Relaxed structures from a DFT study of Rh on Au's site at the coherent twin boundary on (111) in Au (Fm-3m)

They can include metastable forms and reference structures, such as a clean host or a free molecule. Learned potentials proposed many of the starting structures, and made any amorphous part.

A guest at one site (Au167Rh), relaxed in r2SCAN:
168
Lattice="8.7494 -5.0515 0 0 10.1029 0 0 0 33.4003" pbc="T T T"
Au 5.844 -3.374 2.375
Au 1.459 -0.842 2.367
Au 4.378 -0.844 2.359
Au 7.292 -0.838 2.359
Au 0 1.684 2.367
Au 2.905 1.677 2.375
Au 5.829 1.683 2.359
Au 1.458 4.213 2.359
Au 4.372 4.207 2.359
Au 7.291 4.209 2.367
Au 0 6.748 2.375
Au 2.92 6.734 2.359
Au 2.931 -1.692 4.734
Au 5.844 -1.688 4.745
Au 4.366 0.834 4.745
Au 7.289 0.853 4.745
Au 0 3.384 4.734
Au 2.905 3.364 4.745
Au 5.818 3.359 4.734
Au 1.46 5.905 4.745
Au 4.384 5.886 4.745
Au 7.311 -4.221 4.768
Au 1.438 0.83 4.768
Au 0 8.442 4.768
Au 7.314 -2.556 7.128
Au 4.376 -2.526 7.128
Rh 0 0 7.128
Au 2.879 -0.005 7.128
Au 5.833 0 7.128
Au 1.435 2.495 7.128
Au 4.374 2.525 7.128
Au 7.306 2.561 7.128
Au 5.871 5.047 7.128
Au 0 5.053 7.128
Au 2.916 5.051 7.128
Au 1.443 7.612 7.128
Au 7.311 -4.221 9.489
Au 2.931 -1.692 9.523
Au 5.844 -1.688 9.511
Au 1.438 0.83 9.489
Au 4.366 0.834 9.511
Au 7.289 0.853 9.511
Au 0 3.384 9.523
Au 2.905 3.364 9.511
Au 5.818 3.359 9.523
Au 1.46 5.905 9.511
Au 4.384 5.886 9.511
Au 0 8.442 9.489
Au 5.844 -3.374 11.882
Au 1.459 -0.842 11.89
Au 4.378 -0.844 11.897
Au 7.292 -0.838 11.897
Au 0 1.684 11.89
Au 2.905 1.677 11.882
Au 5.829 1.683 11.897
Au 1.458 4.213 11.897
Au 4.372 4.207 11.897
Au 7.291 4.209 11.89
Au 0 6.748 11.882
Au 2.92 6.734 11.897
Au 4.379 -2.528 14.276
Au 7.292 -2.526 14.277
Au 0 0 14.275
Au 2.916 -0.001 14.277
Au 5.833 0 14.278
Au 1.457 2.526 14.277
Au 4.371 2.524 14.276
Au 7.291 2.526 14.277
Au 0 5.056 14.276
Au 2.916 5.051 14.278
Au 5.833 5.051 14.277
Au 1.459 7.578 14.277
Au 7.291 -4.21 16.66
Au 2.917 -1.684 16.662
Au 5.833 -1.683 16.662
Au 1.458 0.842 16.66
Au 4.375 0.842 16.662
Au 7.291 0.842 16.662
Au 0 3.368 16.662
Au 2.916 3.368 16.662
Au 5.833 3.367 16.662
Au 1.459 5.893 16.662
Au 4.374 5.893 16.662
Au 0 8.419 16.66
Au 5.833 -3.368 19.046
Au 1.458 -0.842 19.047
Au 4.375 -0.842 19.048
Au 7.292 -0.842 19.048
Au 0 1.683 19.047
Au 2.916 1.684 19.046
Au 5.833 1.684 19.048
Au 1.458 4.21 19.048
Au 4.375 4.209 19.048
Au 7.291 4.21 19.047
Au 0 6.735 19.046
Au 2.917 6.736 19.048
Au 4.375 -2.526 21.433
Au 7.291 -2.526 21.432
Au 0 0 21.431
Au 2.916 0 21.432
Au 5.833 0 21.431
Au 1.458 2.525 21.432
Au 4.374 2.526 21.433
Au 7.291 2.526 21.432
Au 0 5.052 21.433
Au 2.916 5.051 21.431
Au 5.833 5.052 21.432
Au 1.458 7.577 21.432
Au 7.292 -4.21 23.828
Au 2.916 -1.684 23.828
Au 5.833 -1.684 23.828
Au 1.457 0.841 23.828
Au 4.375 0.842 23.828
Au 7.291 0.842 23.828
Au 0 3.368 23.828
Au 2.917 3.368 23.828
Au 5.833 3.368 23.828
Au 1.458 5.893 23.828
Au 4.374 5.893 23.828
Au 0 8.42 23.828
Au 4.375 -2.526 26.224
Au 7.291 -2.526 26.225
Au 0 0 26.226
Au 2.916 0 26.225
Au 5.833 0 26.225
Au 1.458 2.525 26.225
Au 4.374 2.526 26.224
Au 7.291 2.526 26.225
Au 0 5.052 26.224
Au 2.916 5.051 26.225
Au 5.833 5.052 26.225
Au 1.458 7.577 26.225
Au 5.833 -3.368 28.611
Au 1.458 -0.842 28.61
Au 4.375 -0.842 28.609
Au 7.292 -0.842 28.609
Au 0 1.683 28.61
Au 2.916 1.684 28.611
Au 5.833 1.684 28.609
Au 1.458 4.21 28.609
Au 4.375 4.209 28.609
Au 7.291 4.21 28.61
Au 0 6.735 28.611
Au 2.917 6.736 28.609
Au 7.291 -4.21 30.996
Au 2.917 -1.684 30.995
Au 5.833 -1.683 30.995
Au 1.458 0.842 30.996
Au 4.375 0.842 30.995
Au 7.291 0.842 30.995
Au 0 3.368 30.995
Au 2.916 3.368 30.995
Au 5.833 3.367 30.995
Au 1.459 5.893 30.995
Au 4.374 5.893 30.995
Au 0 8.419 30.996
Au 4.379 -2.528 33.381
Au 7.292 -2.526 33.38
Au 0 0 33.382
Au 2.916 -0.001 33.38
Au 5.833 0 33.379
Au 1.457 2.526 33.38
Au 4.371 2.524 33.381
Au 7.291 2.526 33.38
Au 0 5.056 33.381
Au 2.916 5.051 33.379
Au 5.833 5.051 33.38
Au 1.459 7.578 33.38

A guest at one site (Au167Rh), relaxed in r2SCAN:
168
Lattice="8.7494 -5.0515 0 0 10.1029 0 0 0 33.4003" pbc="T T T"
Au 4.39 -0.851 2.351
Au 1.458 -0.82 2.385
Au 7.303 -0.845 2.364
Au 0.019 1.673 2.385
Au 2.898 1.673 2.385
Au 5.824 1.675 2.364
Au 8.746 1.696 2.364
Au 1.458 4.228 2.351
Au 4.363 4.206 2.364
Au 7.275 4.2 2.351
Au 2.92 6.747 2.364
Au 5.842 6.727 2.364
Au 7.328 -4.21 4.734
Au 2.898 -1.652 4.734
Au 5.833 -1.684 4.734
Rh 1.458 0.842 4.722
Au 4.338 0.842 4.734
Au 7.291 0.842 4.735
Au 0.019 3.336 4.734
Au 2.898 3.336 4.734
Au 5.833 3.368 4.734
Au 1.458 5.893 4.734
Au 4.375 5.893 4.735
Au 0.018 8.451 4.734
Au 7.272 -2.515 7.127
Au 0.024 0.014 7.089
Au 2.892 0.014 7.089
Au 5.822 0.009 7.118
Au 8.748 -0.014 7.118
Au 1.458 2.498 7.089
Au 4.394 2.537 7.127
Au 7.304 2.531 7.118
Au 2.918 5.037 7.118
Au 5.844 5.06 7.118
Au 1.458 7.555 7.127
Au 4.362 7.583 7.118
Au 2.918 -1.678 9.507
Au 5.834 -1.684 9.514
Au 1.458 0.842 9.506
Au 4.371 0.838 9.507
Au 7.291 0.842 9.51
Au 0.006 3.366 9.507
Au 2.911 3.366 9.507
Au 5.832 3.367 9.514
Au 8.748 3.373 9.507
Au 1.458 5.895 9.514
Au 4.375 5.893 9.51
Au 7.295 5.889 9.507
Au 5.833 -3.368 11.894
Au 1.458 -0.842 11.892
Au 4.375 -0.842 11.896
Au 7.292 -0.841 11.894
Au 0 1.684 11.892
Au 2.916 1.684 11.892
Au 5.833 1.683 11.894
Au 1.458 4.21 11.896
Au 4.374 4.21 11.894
Au 7.29 4.209 11.896
Au -0.001 6.735 11.894
Au 2.917 6.735 11.894
Au 7.292 -2.526 14.278
Au 0 0 14.278
Au 2.917 0 14.278
Au 5.833 0.001 14.281
Au 8.748 -0.001 14.281
Au 1.458 2.526 14.278
Au 4.374 2.525 14.278
Au 7.292 2.525 14.281
Au 2.918 5.051 14.281
Au 5.833 5.053 14.281
Au 1.458 7.578 14.278
Au 4.374 7.577 14.281
Au 7.292 -4.209 16.665
Au 2.916 -1.683 16.665
Au 5.833 -1.684 16.663
Au 1.458 0.842 16.662
Au 4.374 0.842 16.665
Au 7.291 0.842 16.667
Au 0 3.367 16.665
Au 2.916 3.367 16.665
Au 5.833 3.367 16.663
Au 1.458 5.894 16.663
Au 4.375 5.893 16.667
Au 0.001 8.419 16.665
Au 1.458 -0.841 19.05
Au 4.375 -0.842 19.05
Au 0.001 1.683 19.05
Au 2.916 1.683 19.05
Au 1.458 4.21 19.05
Au 7.291 4.209 19.05
Au 5.833 -3.367 19.05
Au 7.291 -0.843 19.05
Au 5.833 1.684 19.05
Au 4.375 4.209 19.05
Au 0.001 6.735 19.05
Au 2.916 6.735 19.05
Au 4.374 -2.526 21.435
Au 7.292 -2.526 21.435
Au 0 0 21.436
Au 2.916 0 21.436
Au 5.833 0 21.435
Au 1.458 2.526 21.436
Au 4.374 2.525 21.435
Au 7.291 2.526 21.435
Au 0 5.051 21.435
Au 2.917 5.051 21.435
Au 5.833 5.052 21.435
Au 1.458 7.578 21.435
Au 7.291 -4.209 23.832
Au 2.916 -1.684 23.832
Au 5.833 -1.684 23.83
Au 1.458 0.842 23.833
Au 4.375 0.842 23.832
Au 7.291 0.842 23.833
Au -0.001 3.367 23.832
Au 2.917 3.367 23.832
Au 5.833 3.368 23.83
Au 1.458 5.893 23.83
Au 4.375 5.893 23.833
Au 0 8.419 23.832
Au 4.375 -2.525 26.227
Au 7.291 -2.526 26.229
Au 0 0 26.228
Au 2.917 0 26.228
Au 5.833 -0.001 26.227
Au 1.458 2.526 26.228
Au 4.374 2.526 26.229
Au 7.291 2.526 26.227
Au 0.001 5.052 26.227
Au 2.916 5.052 26.227
Au 5.833 5.051 26.227
Au 1.458 7.577 26.229
Au 5.833 -3.368 28.612
Au 1.458 -0.841 28.614
Au 4.375 -0.842 28.614
Au 7.292 -0.842 28.612
Au 0.001 1.683 28.614
Au 2.916 1.683 28.614
Au 5.833 1.683 28.612
Au 1.458 4.21 28.614
Au 4.374 4.21 28.612
Au 7.291 4.209 28.614
Au -0.001 6.736 28.612
Au 2.917 6.736 28.612
Au 7.292 -4.21 30.999
Au 2.917 -1.683 30.999
Au 5.837 -1.686 30.998
Au 1.458 0.842 31.001
Au 4.374 0.841 30.999
Au 7.291 0.842 30.996
Au 0.001 3.367 30.999
Au 2.916 3.367 30.999
Au 5.829 3.365 30.998
Au 1.458 5.898 30.998
Au 4.375 5.893 30.996
Au 0 8.42 30.999
Au 4.378 -2.528 33.376
Au 7.301 -2.531 33.392
Au -0.001 0 33.386
Au 2.917 0 33.386
Au 5.836 -0.002 33.376
Au 1.458 2.526 33.386
Au 4.365 2.52 33.392
Au 7.287 2.524 33.376
Au 5.829 5.049 33.376
Au 0 5.056 33.376
Au 2.916 5.056 33.376
Au 1.458 7.589 33.392

A guest at one site (Au167Rh), relaxed in r2SCAN:
168
Lattice="8.7494 -5.0515 0 0 10.1029 0 0 0 33.4003" pbc="T T T"
Au 2.916 0.023 0.005
Au 1.478 2.514 0.005
Au 4.355 2.514 0.005
Au 5.833 -3.368 2.352
Au 1.477 -0.81 2.352
Au 4.356 -0.81 2.352
Au 7.291 -0.842 2.352
Au 0.037 1.684 2.352
Rh 2.916 1.684 2.352
Au 5.796 1.684 2.352
Au 1.477 4.178 2.352
Au 4.356 4.178 2.352
Au 7.291 4.21 2.352
Au 0 6.735 2.352
Au 2.916 6.735 2.352
Au 7.301 -4.2 4.722
Au 5.82 -1.68 4.722
Au 8.733 -1.674 4.735
Au 1.479 0.854 4.698
Au 4.354 0.854 4.698
Au 7.282 0.851 4.722
Au 2.916 3.344 4.698
Au 5.85 3.377 4.735
Au 1.455 5.88 4.722
Au 4.378 5.88 4.722
Au 0.013 8.423 4.722
Au 2.916 8.4 4.735
Au 7.287 -2.522 7.121
Au 0.012 0.007 7.102
Au 2.916 -0.001 7.111
Au 5.821 0.007 7.102
Au 8.744 0.001 7.121
Au 1.457 2.526 7.111
Au 4.376 2.526 7.111
Au 7.295 2.53 7.121
Au 2.916 5.038 7.102
Au 5.839 5.053 7.121
Au 1.46 7.572 7.121
Au 4.373 7.572 7.121
Au 2.916 -1.684 9.513
Au 5.834 -1.682 9.51
Au 1.459 0.842 9.507
Au 4.374 0.842 9.507
Au 7.291 0.84 9.51
Au 0 3.368 9.513
Au 2.916 3.367 9.507
Au 5.833 3.368 9.513
Au 8.748 3.369 9.51
Au 1.46 5.894 9.51
Au 4.373 5.894 9.51
Au 7.292 5.892 9.51
Au 5.833 -3.368 11.898
Au 1.458 -0.842 11.893
Au 4.375 -0.842 11.893
Au 7.291 -0.842 11.898
Au 0 1.683 11.893
Au 2.916 1.684 11.894
Au 5.833 1.683 11.893
Au 1.458 4.21 11.893
Au 4.375 4.21 11.893
Au 7.291 4.21 11.898
Au 0 6.735 11.898
Au 2.916 6.735 11.898
Au 4.375 -2.525 14.283
Au 7.292 -2.526 14.283
Au 0 0 14.281
Au 2.916 0 14.279
Au 5.833 0 14.281
Au 1.458 2.526 14.279
Au 4.375 2.526 14.279
Au 7.29 2.525 14.283
Au 0.001 5.051 14.283
Au 2.916 5.051 14.281
Au 5.832 5.051 14.283
Au 1.458 7.578 14.283
Au 7.291 -4.21 16.667
Au 2.916 -1.683 16.668
Au 5.834 -1.683 16.667
Au 1.459 0.842 16.665
Au 4.374 0.842 16.665
Au 7.291 0.841 16.667
Au 0 3.367 16.668
Au 2.916 3.367 16.665
Au 5.833 3.367 16.668
Au 1.459 5.894 16.667
Au 4.374 5.894 16.667
Au -0.001 8.42 16.667
Au 5.833 -3.368 19.053
Au 1.458 -0.841 19.052
Au 4.375 -0.841 19.052
Au 7.292 -0.842 19.053
Au 0 1.683 19.052
Au 2.916 1.684 19.052
Au 5.833 1.683 19.052
Au 1.459 4.21 19.052
Au 4.374 4.21 19.052
Au 7.291 4.209 19.053
Au 0 6.735 19.053
Au 2.916 6.736 19.053
Au 4.374 -2.525 21.438
Au 7.292 -2.526 21.438
Au 0 0 21.438
Au 2.916 0.001 21.438
Au 5.833 0 21.438
Au 1.459 2.525 21.438
Au 4.374 2.525 21.438
Au 7.291 2.526 21.438
Au 0 5.051 21.438
Au 2.916 5.052 21.438
Au 5.833 5.051 21.438
Au 1.459 7.578 21.438
Au 7.292 -4.21 23.834
Au 2.916 -1.684 23.836
Au 5.833 -1.683 23.834
Au 1.458 0.842 23.835
Au 4.375 0.842 23.835
Au 7.291 0.841 23.834
Au 0 3.368 23.836
Au 2.916 3.368 23.835
Au 5.833 3.368 23.836
Au 1.459 5.893 23.834
Au 4.374 5.893 23.834
Au -0.001 8.42 23.834
Au 4.375 -2.525 26.23
Au 7.291 -2.526 26.23
Au 0 0 26.232
Au 2.916 0.001 26.232
Au 5.833 0 26.232
Au 1.459 2.525 26.232
Au 4.374 2.525 26.232
Au 7.291 2.525 26.23
Au 0.001 5.052 26.23
Au 2.916 5.052 26.232
Au 5.832 5.052 26.23
Au 1.458 7.578 26.23
Au 5.833 -3.368 28.614
Au 1.458 -0.841 28.617
Au 4.375 -0.841 28.617
Au 7.295 -0.844 28.616
Au 0.001 1.683 28.617
Au 2.916 1.684 28.62
Au 5.832 1.683 28.617
Au 1.459 4.209 28.617
Au 4.374 4.209 28.617
Au 7.287 4.207 28.616
Au 0 6.735 28.614
Au 2.916 6.74 28.616
Au 2.916 -1.671 31.011
Au 5.837 -1.686 30.994
Au 1.458 0.842 31.006
Au 4.375 0.842 31.006
Au 7.295 0.839 30.994
Au 0.011 3.361 31.011
Au 2.916 3.368 31.006
Au 5.822 3.361 31.011
Au 8.745 3.366 30.994
Au 1.459 5.898 30.994
Au 4.374 5.898 30.994
Au 7.287 5.891 30.994
Au 4.378 -2.513 33.381
Au 7.301 -2.535 33.381
Au 5.85 -0.01 33.369
Au 7.282 2.516 33.381
Au 0.013 5.048 33.381
Au 5.82 5.048 33.381
Au 8.733 5.042 33.369
Au 2.916 5.071 33.369
Au 1.455 7.59 33.381

A guest at one site (Au167Rh), relaxed in r2SCAN:
168
Lattice="8.7494 -5.0515 0 0 10.1029 0 0 0 33.4003" pbc="T T T"
Au 7.288 -0.855 2.34
Au 1.438 -0.83 2.316
Au 4.365 -0.833 2.34
Au 0 1.66 2.316
Au 5.846 1.687 2.34
Au 1.462 4.197 2.34
Au 4.384 4.219 2.34
Au 7.311 4.221 2.316
Au 2.904 6.739 2.34
Au 5.816 -3.358 2.352
Au 2.933 1.693 2.352
Au 0 6.716 2.352
Au 7.291 -4.209 4.716
Au 2.905 -1.677 4.71
Au 5.829 -1.682 4.727
Au 1.459 0.842 4.716
Au 4.378 0.845 4.727
Au 7.292 0.837 4.727
Au 0 3.355 4.71
Au 2.921 3.37 4.727
Au 5.844 3.374 4.71
Au 1.458 5.889 4.727
Au 4.371 5.896 4.727
Au 0 8.419 4.716
Au 4.371 -2.524 7.116
Au 7.291 -2.526 7.116
Au 0 0 7.112
Au 2.916 0 7.116
Au 5.833 0 7.118
Au 1.458 2.525 7.116
Au 4.378 2.528 7.116
Au 7.292 2.526 7.116
Au 0 5.047 7.116
Au 2.916 5.051 7.118
Au 5.833 5.052 7.116
Au 1.458 7.577 7.116
Au 7.291 -4.21 9.51
Au 2.916 -1.684 9.512
Au 5.833 -1.684 9.514
Au 1.458 0.842 9.51
Au 4.375 0.842 9.514
Au 7.291 0.842 9.514
Au 0 3.367 9.512
Au 2.917 3.368 9.514
Au 5.833 3.368 9.512
Au 1.458 5.893 9.514
Au 4.375 5.894 9.514
Au 0 8.419 9.51
Au 5.833 -3.368 11.898
Au 1.458 -0.842 11.897
Au 4.374 -0.843 11.899
Au 7.292 -0.842 11.899
Au 0 1.683 11.897
Au 2.916 1.684 11.898
Au 5.833 1.685 11.899
Au 1.457 4.209 11.899
Au 4.375 4.209 11.899
Au 7.291 4.21 11.897
Au 0 6.735 11.898
Au 2.917 6.736 11.899
Au 4.375 -2.526 14.286
Au 7.291 -2.526 14.284
Au 0 0 14.282
Au 2.916 0 14.284
Au 5.833 0 14.283
Au 1.458 2.526 14.284
Au 4.374 2.525 14.286
Au 7.291 2.526 14.284
Au 0 5.052 14.286
Au 2.916 5.051 14.283
Au 5.833 5.051 14.284
Au 1.458 7.577 14.284
Au 7.292 -4.21 16.669
Au 2.916 -1.684 16.67
Au 5.834 -1.684 16.67
Au 1.458 0.842 16.669
Au 4.375 0.841 16.67
Au 7.291 0.842 16.67
Au 0 3.367 16.67
Au 2.916 3.368 16.67
Au 5.833 3.368 16.67
Au 1.459 5.894 16.67
Au 4.375 5.893 16.67
Au 0 8.42 16.669
Au 5.833 -3.368 19.055
Au 1.458 -0.842 19.056
Au 4.375 -0.843 19.056
Au 7.292 -0.842 19.056
Au 0 1.683 19.056
Au 2.917 1.684 19.055
Au 5.832 1.684 19.056
Au 1.457 4.21 19.056
Au 4.375 4.209 19.056
Au 7.292 4.21 19.056
Au 0 6.735 19.055
Au 2.917 6.736 19.056
Au 4.375 -2.526 21.442
Au 7.292 -2.526 21.441
Au 0 0 21.442
Au 2.916 0 21.441
Au 5.833 0 21.439
Au 1.458 2.525 21.441
Au 4.374 2.525 21.442
Au 7.291 2.526 21.441
Au 0 5.052 21.442
Au 2.916 5.051 21.439
Au 5.834 5.051 21.441
Au 1.458 7.578 21.441
Au 7.292 -4.21 23.839
Au 2.917 -1.684 23.84
Au 5.833 -1.684 23.837
Au 1.457 0.841 23.839
Au 4.375 0.842 23.837
Au 7.291 0.842 23.837
Au 0 3.368 23.84
Au 2.917 3.368 23.837
Au 5.832 3.367 23.84
Au 1.458 5.893 23.837
Au 4.374 5.893 23.837
Au 0 8.42 23.839
Au 4.379 -2.528 26.235
Au 7.292 -2.526 26.235
Au 0 0 26.238
Au 2.915 -0.001 26.235
Au 5.833 0 26.232
Au 1.457 2.525 26.235
Au 4.37 2.523 26.235
Au 7.291 2.527 26.235
Au 0 5.057 26.235
Au 2.916 5.051 26.232
Au 5.834 5.051 26.235
Au 1.458 7.578 26.235
Au 5.844 -3.374 28.629
Au 1.459 -0.842 28.623
Au 4.378 -0.845 28.612
Au 7.292 -0.837 28.612
Au 0 1.684 28.623
Au 2.906 1.678 28.629
Au 5.829 1.682 28.612
Au 1.458 4.214 28.612
Au 4.371 4.207 28.612
Au 7.291 4.209 28.623
Au 0 6.748 28.629
Au 2.921 6.733 28.612
Au 7.311 -4.221 31.024
Au 2.933 -1.693 30.987
Au 5.846 -1.687 30.999
Au 1.438 0.83 31.024
Au 4.365 0.833 30.999
Au 7.288 0.855 30.999
Au 0 3.387 30.987
Au 2.904 3.364 30.999
Au 5.816 3.358 30.987
Au 1.462 5.906 30.999
Au 4.384 5.884 30.999
Au 0 8.442 31.024
Au 7.31 -2.558 33.37
Au 4.375 -2.526 33.369
Rh 0 0 33.369
Au 2.88 0 33.37
Au 5.833 0 33.369
Au 1.44 2.494 33.37
Au 4.375 2.526 33.369
Au 7.31 2.558 33.37
Au 0 5.051 33.369
Au 2.916 5.051 33.369
Au 5.87 5.051 33.37
Au 1.44 7.609 33.37
